Relaxed structures: BaCa2Br6

One point defect at a time was put into BaCa2Br6: Ba-on-Ca antisite; Br vacancy. The perfect cell has 27 atoms. Its lattice was held, and the atoms relaxed.

BaCa2Br6 (P-31m), relaxed in PBEsol:
{"group": "P-31m", "cell": {"a": 7.361, "c": 6.831}, "sites": [["Ba", "1a", 0, 0, 0], ["Br", "6k", 0, 0.3599, 0.2623], ["Ca", "2d", "1/3", "2/3", 0.5]]}

BaCa2Br6 (P-31m), relaxed in r2SCAN+D3(BJ)-ATM:
{"group": "P-31m", "cell": {"a": 7.416, "c": 6.856}, "sites": [["Ba", "1a", 0, 0, 0], ["Br", "6k", 0, 0.3608, 0.2616], ["Ca", "2d", "1/3", "2/3", 0.5]]}

A neutral Ba-on-Ca antisite in BaCa2Br6 (P-31m), 27-atom cell, relaxed in HSE06:
{"group": "R32", "cell": {"a": 12.943, "c": 20.91}, "sites": [["Ba", "3a", 0, 0, 0], ["Ba", "9e", 0, 0.6629, 0.5], ["Br", "18f", 0.0919, 0.212, 0.7449], ["Br", "18f", 0.0943, 0.2337, 0.0836], ["Br", "18f", 0.1036, 0.2135, 0.4104], ["Ca", "6c", 0, 0, 0.3335], ["Ca", "9d", 0, 0.345, 0]]}

A neutral Ba-on-Ca antisite in BaCa2Br6 (P-31m), 27-atom cell, relaxed in PBEsol:
{"group": "R32", "cell": {"a": 12.749, "c": 20.494}, "sites": [["Ba", "3b", 0, 0, 0.5], ["Ba", "9d", 0, 0.6596, 0], ["Br", "18f", 0.0904, 0.2097, 0.2444], ["Br", "18f", 0.0906, 0.2326, 0.5858], ["Br", "18f", 0.1031, 0.2143, 0.9133], ["Ca", "6c", 0, 0, 0.1635], ["Ca", "9e", 0, 0.3457, 0.5]]}

A neutral Ba-on-Ca antisite in BaCa2Br6 (P-31m), 27-atom cell, relaxed in r2SCAN:
{"group": "R32", "cell": {"a": 12.893, "c": 20.804}, "sites": [["Ba", "3b", 0, 0, 0.5], ["Ba", "9d", 0, 0.6604, 0], ["Br", "18f", 0.0905, 0.2103, 0.2444], ["Br", "18f", 0.0917, 0.2334, 0.585], ["Br", "18f", 0.1036, 0.2139, 0.912], ["Ca", "6c", 0, 0, 0.1645], ["Ca", "9e", 0, 0.3458, 0.5]]}

A neutral Ba-on-Ca antisite in BaCa2Br6 (P-31m), 27-atom cell, relaxed in r2SCAN+D3(BJ)-ATM:
{"group": "R32", "cell": {"a": 12.845, "c": 20.568}, "sites": [["Ba", "3b", 0, 0, 0.5], ["Ba", "9d", 0, 0.6592, 0], ["Br", "18f", 0.0891, 0.2092, 0.2449], ["Br", "18f", 0.0904, 0.233, 0.586], ["Br", "18f", 0.1031, 0.2138, 0.9133], ["Ca", "6c", 0, 0, 0.1637], ["Ca", "9e", 0, 0.3462, 0.5]]}

A neutral Br vacancy in BaCa2Br6 (P-31m), 27-atom cell, spin-polarized, relaxed in HSE06:
26
Lattice="7.4729 0 6.9701 -3.7365 6.4717 6.9701 -3.7365 -6.4717 6.9701" pbc="T T T"
Br -2.403 -4.175 5.103
Br 1.313 -2.239 5.094
Br -2.719 0 5.107
Br 1.313 2.239 5.094
Br -2.403 4.175 5.103
Br 4.944 0 5.161
Ba -0.075 0 7.013
Br -1.349 -2.439 8.798
Br 2.616 0 8.839
Br -1.349 2.439 8.798
Ca 3.7 -2.172 10.444
Ca 3.7 2.172 10.444
Ca -0.001 -4.429 10.465
Ca -3.723 -2.181 10.462
Ca -3.723 2.181 10.462
Ca -0.001 4.429 10.465
Br 1.292 -2.34 12.053
Br -2.666 0 12.09
Br 1.292 2.34 12.053
Ba 0.044 0 13.934
Ba -7.288 0 14.079
Br 2.39 -4.174 15.803
Br -1.358 -2.285 15.776
Br 2.731 0 15.79
Br -1.358 2.285 15.776
Br 2.39 4.174 15.803

A neutral Br vacancy in BaCa2Br6 (P-31m), 27-atom cell, spin-polarized, relaxed in PBEsol:
26
Lattice="7.3609 0 6.8313 -3.6804 6.3747 6.8313 -3.6804 -6.3747 6.8313" pbc="T T T"
Br -2.379 -4.119 5.002
Br 1.287 -2.197 5.029
Br -2.681 0 5.004
Br 1.287 2.197 5.029
Br -2.379 4.119 5.002
Br 4.921 0 5.09
Ba -0.111 0 6.913
Br -1.346 -2.47 8.588
Br -4.608 0 8.602
Br 2.599 0 8.611
Br -1.346 2.47 8.588
Ca 3.641 -2.14 10.221
Ca 3.641 2.14 10.221
Ca 0.003 -4.371 10.29
Ca -3.664 -2.157 10.26
Ca -3.664 2.157 10.26
Ca 0.003 4.371 10.29
Br 1.272 -2.294 11.826
Br 1.272 2.294 11.826
Br -2.62 0 11.869
Ba 0.052 0 13.686
Ba -7.125 0 13.849
Br 2.338 -4.085 15.443
Br -1.37 -2.271 15.429
Br -1.37 2.271 15.429
Br 2.338 4.085 15.443

A neutral Br vacancy in BaCa2Br6 (P-31m), 27-atom cell, spin-polarized, relaxed in r2SCAN:
26
Lattice="7.4437 0 6.9346 -3.7219 6.4464 6.9346 -3.7219 -6.4464 6.9346" pbc="T T T"
Br -2.405 -4.161 5.068
Br 1.302 -2.23 5.096
Br -2.715 0 5.066
Br 1.302 2.23 5.096
Br -2.405 4.161 5.068
Br 4.969 0 5.165
Ba -0.111 0 7.006
Br -1.356 -2.483 8.738
Br -4.671 0 8.748
Br -1.356 2.483 8.738
Br 2.617 0 8.758
Ca 0.002 -4.43 10.44
Ca -3.709 -2.181 10.413
Ca 3.678 -2.165 10.373
Ca -3.709 2.181 10.413
Ca 3.678 2.165 10.373
Ca 0.002 4.43 10.44
Br 1.287 -2.327 11.994
Br -2.653 0 12.035
Br 1.287 2.327 11.994
Ba 0.056 0 13.879
Ba -7.19 0 14.062
Br 2.365 -4.137 15.69
Br -1.377 -2.284 15.677
Br -1.377 2.284 15.677
Br 2.365 4.137 15.69

A neutral Br vacancy in BaCa2Br6 (P-31m), 27-atom cell, spin-polarized, relaxed in r2SCAN+D3(BJ)-ATM:
26
Lattice="7.4158 0 6.8562 -3.7079 6.4223 6.8562 -3.7079 -6.4223 6.8562" pbc="T T T"
Br -2.408 -4.154 5.008
Br -2.408 4.154 5.008
Br 1.288 -2.205 5.06
Br 4.995 0 5.136
Br 1.288 2.205 5.06
Ba -0.147 0 6.962
Br -1.367 -2.531 8.614
Br -4.605 0 8.62
Br 2.616 0 8.622
Br -1.367 2.531 8.614
Ca 3.658 -2.158 10.24
Ca 3.658 2.158 10.24
Ca 0.006 -4.434 10.346
Ca -3.694 -2.182 10.301
Ca -3.694 2.182 10.301
Ca 0.006 4.434 10.346
Br 1.277 -2.314 11.861
Br -2.644 0 11.918
Br 4.704 0 11.862
Br 1.277 2.314 11.861
Ba 0.07 0 13.74
Ba -7.085 0 13.969
Br 2.346 -4.107 15.481
Br -1.394 -2.285 15.472
Br -1.394 2.285 15.472
Br 2.346 4.107 15.481
